Relaxed crystal structures

Hf10NiSnSb4 (I422), relaxed in r2SCAN:
{"group": "I422", "cell": {"a": 10.959, "c": 5.539}, "sites": [["Hf", "4c", 0, 0.5, 0], ["Hf", "16k", 0.0757, 0.2168, 0.2413], ["Ni", "2a", 0, 0, 0], ["Sn", "2b", 0, 0, 0.5], ["Sb", "8j", 0.1642, 0.6642, 0.25]]}

Hf6CoGeSb (P-6), relaxed in r2SCAN:
{"group": "P-6", "cell": {"a": 7.577, "c": 3.555}, "sites": [["Hf", "3j", 0.2444, 0.0041, 0], ["Hf", "3k", 0.6041, 0.0148, 0.5], ["Co", "1b", 0, 0, 0.5], ["Sb", "1c", "1/3", "2/3", 0], ["Ge", "1e", "2/3", "1/3", 0]]}

Hf6BSb2 (P-62m), relaxed in r2SCAN:
{"group": "P-62m", "cell": {"a": 7.457, "c": 3.683}, "sites": [["Hf", "3f", 0.2308, 0, 0], ["Hf", "3g", 0.6081, 0, 0.5], ["B", "1b", 0, 0, 0.5], ["Sb", "2c", "1/3", "2/3", 0]]}

Hf6BTe2 (P-62m), relaxed in r2SCAN:
{"group": "P-62m", "cell": {"a": 7.439, "c": 3.685}, "sites": [["Hf", "3f", 0.2296, 0, 0], ["Hf", "3g", 0.6046, 0, 0.5], ["B", "1b", 0, 0, 0.5], ["Te", "2c", "1/3", "2/3", 0]]}

Hf5Ir2Sb (I4/mcm), relaxed in r2SCAN:
{"group": "I4/mcm", "cell": {"a": 6.984, "c": 13.44}, "sites": [["Hf", "4c", 0, 0, 0], ["Hf", "16l", 0.1581, 0.6581, 0.1415], ["Sb", "4a", 0, 0, 0.25], ["Ir", "8h", 0.3609, 0.8609, 0]]}

Hf6NiAlSb (P-6), relaxed in r2SCAN:
{"group": "P-6", "cell": {"a": 7.726, "c": 3.479}, "sites": [["Hf", "3j", 0.2491, 0.0055, 0], ["Hf", "3k", 0.6013, 0.0038, 0.5], ["Ni", "1b", 0, 0, 0.5], ["Sb", "1c", "1/3", "2/3", 0], ["Al", "1e", "2/3", "1/3", 0]]}

Hf6PtAlSb (P-6), relaxed in r2SCAN:
{"group": "P-6", "cell": {"a": 7.826, "c": 3.506}, "sites": [["Hf", "3j", 0.2619, 0.0061, 0], ["Hf", "3k", 0.5996, 0.0038, 0.5], ["Pt", "1b", 0, 0, 0.5], ["Sb", "1c", "1/3", "2/3", 0], ["Al", "1e", "2/3", "1/3", 0]]}

Hf6NiGaSb (P-6), relaxed in r2SCAN:
{"group": "P-6", "cell": {"a": 7.672, "c": 3.502}, "sites": [["Hf", "3j", 0.2485, 0.0056, 0], ["Hf", "3k", 0.6019, 0.0072, 0.5], ["Ni", "1b", 0, 0, 0.5], ["Sb", "1c", "1/3", "2/3", 0], ["Ga", "1e", "2/3", "1/3", 0]]}

Hf6NiAlSb (P-62c), relaxed in r2SCAN:
{"group": "P-62c", "cell": {"a": 7.789, "c": 6.838}, "sites": [["Hf", "6h", 0.2488, 0.0047, 0.25], ["Hf", "6g", 0.6008, 0, 0], ["Ni", "2a", 0, 0, 0], ["Sb", "2c", "1/3", "2/3", 0.25], ["Al", "2d", "2/3", "1/3", 0.25]]}

Hf6NiAlSb (I4cm), relaxed in r2SCAN:
{"group": "I4cm", "cell": {"a": 6.743, "c": 15.859}, "sites": [["Hf", "8c", 0.1566, 0.6566, 0], ["Hf", "8c", 0.3465, 0.8465, 0.1537], ["Hf", "8c", 0.1527, 0.6527, 0.312], ["Ni", "4a", 0, 0, 0.0712], ["Al", "4a", 0, 0, 0.2261], ["Sb", "4a", 0, 0, 0.4066]]}
